Relaxed structures: Pbam Bi2Al4O9(010) on Pm-3m SrTiO3(110)

1 cell of Bi2Al4O9(010) on 2 of SrTiO3(110), with [001] along [1-10]; the film is strained by +1.4% and −2.8% in the plane and +0.4% along its normal. The learned potential PET-MAD placed the film on the substrate, for up to three pairs of terminations. DFT then relaxed up to 6 Å on each side of the interface, with the rest of the substrate held and the rest of the film rigid, and the same atoms of each slab alone.

The strained slab of Pbam Bi2Al4O9(010) alone (20 Al, 10 Bi and 45 O atoms), relaxed in r2SCAN+rVV10:
75
Lattice="0 5.5182 0 -7.804 0 0 0 0 34.56" pbc="T T F"
Bi -5.148 3.434 6.538
O -6.078 1.671 6.753
O -6.421 4.48 7.725
Al -5.884 0.583 8.091
O -3.968 3.271 8.314
O -4.099 0.528 8.401
Al -3.18 1.893 9.265
Al -3.195 4.705 9.272
O -6.753 1.039 9.541
O -1.969 0.553 9.623
O -2.07 3.31 9.734
Al -0.397 0.657 10.442
Bi -5.963 3.243 10.454
O -4.195 1.944 10.811
O -4.188 4.702 10.814
O -0.286 4.748 11.502
O -0.356 1.997 11.592
Al -4.418 0.559 11.916
Bi -1.929 3.405 11.874
O -6.056 0.591 12.532
O -6.039 3.337 12.617
O -3.242 0.582 13.218
Al -7.144 1.923 13.22
Al -7.142 4.778 13.217
O -0.449 3.35 13.783
O -0.42 0.592 13.918
Al -2.072 0.59 14.513
Bi -4.554 3.359 14.552
O -6.157 1.972 14.894
O -6.157 4.723 14.9
O -2.257 1.972 15.605
O -2.253 4.723 15.604
Bi -0.653 3.353 15.948
Al -5.973 0.592 15.988
O -4.32 0.592 16.58
O -4.35 3.352 16.717
O -7.146 0.595 17.281
Al -3.243 1.925 17.28
Al -3.24 4.78 17.284
O -2.133 3.354 17.847
O -2.16 0.594 17.982
Al -0.509 0.592 18.579
Bi -5.829 3.349 18.618
O -4.231 1.979 18.962
O -4.224 4.73 18.959
O -0.325 1.978 19.668
O -0.325 4.73 19.673
Bi -1.927 3.345 20.012
Al -4.411 0.593 20.052
O -6.062 0.591 20.65
O -6.034 3.352 20.784
O -3.242 0.582 21.348
Al -7.142 4.778 21.348
Al -7.144 1.923 21.35
O -0.449 3.35 21.913
O -0.427 0.587 22.034
Al -2.065 0.621 22.648
Bi -4.55 3.293 22.68
O -6.136 4.695 22.973
O -6.199 1.948 23.061
O -2.297 1.997 23.746
O -2.281 4.755 23.755
Al -6.082 0.52 24.122
Bi -0.504 3.46 24.1
O -4.405 3.393 24.815
O -4.514 0.63 24.936
O -7.529 0.128 25.019
Al -3.288 1.998 25.285
Al -3.302 4.807 25.295
O -2.383 0.654 26.152
O -2.547 3.429 26.275
Al -0.602 0.597 26.46
O -0.067 2.222 26.803
O -0.425 5.042 27.814
Bi -1.32 3.261 28.024
